NbPt7 (Fm-3m)

NbPt7 was derived from NbCo7 (Fm-3m; itself a constructed crystal) by replacing Co by Pt.

The geometry is from PBEsol (GPAW, 650 eV cutoff) under symmetry constraints. Values from the machine-learned potential PET-OMat-S follow a separate relaxation.

Computing times, on virtual CPUs of a shared Intel Xeon server
Method | k-points | One run
PBEsol (GPAW) | 9×9×9 | 2.3 min on 6 CPUs
OFR2 (VASP) | 9×9×9 | not given
r2SCAN (VASP) | 9×9×9 | not given
RPA@PBEsol (VASP) | n/a | not given
PET-OMat-S | n/a | under 1 s on 1 CPU
PBEsol+DMFT (w2dynamics) | 12×12×12 | not given
One run is the wall time to compute the 8-atom cell from scratch, at fixed geometry with those k-points, plus any analysis of its bands, orbitals and charges, which differs between methods. The RPA's time for a cell covers about twenty starts of its program, on the primitive cell and several k-meshes, which count as one run. DMFT's k-points and times are for primitive cells, which can have fewer atoms, and one run covers its bands and all the iterations of its loop.

The density of states is a broadened average over interpolated bands, and can be 20% or more from the value at the Fermi level itself.

Property | Method and value
Formation energy (eV/atom) | PBEsol gives −0.299, PET-OMat-S gives −0.287
Volume per atom (Å³) | PBEsol gives 15.24, PET-OMat-S gives 15.82
Bulk modulus (GPa) | PET-OMat-S gives 239
Density of states at E_F (states/eV per atom) | PBEsol gives 0.93

It has no band gap in PBEsol, and the states at the Fermi level are mainly Pt d. Dynamical mean-field theory (PBEsol+DMFT in w2dynamics; U = 3 eV and J = 0.48 eV on Nb d) describes the paramagnet at 600 K. Such results depend on U and J. The paramagnet is a Fermi liquid. It has a mass enhancement of 1.0 and no large unscreened d moment.

At 0 K, PET-OMat-S finds no imaginary vibration in a supercell of 64 atoms. The RPA's numerical error is about 5 meV per atom in a crystal with a clear gap and 15 in one without (40 in a magnetic metal), or at times three times that, so it doesn't resolve smaller differences. In RPA@PBEsol (VASP), at the PBEsol geometry and so with some strain energy, this crystal's formation energy from the elements is −0.324 eV/atom.

The crystal is cubic (Fm-3m). Its primitive cell in POSCAR format:
NbPt7
1.0
0 3.9358 3.9358
3.9358 0 3.9358
3.9358 3.9358 0
Pt Nb
7 1
Direct
0.5 0.5 0.5
0.5 0 0
0.5 0 0.5
0 0.5 0.5
0 0.5 0
0.5 0.5 0
0 0 0.5
0 0 0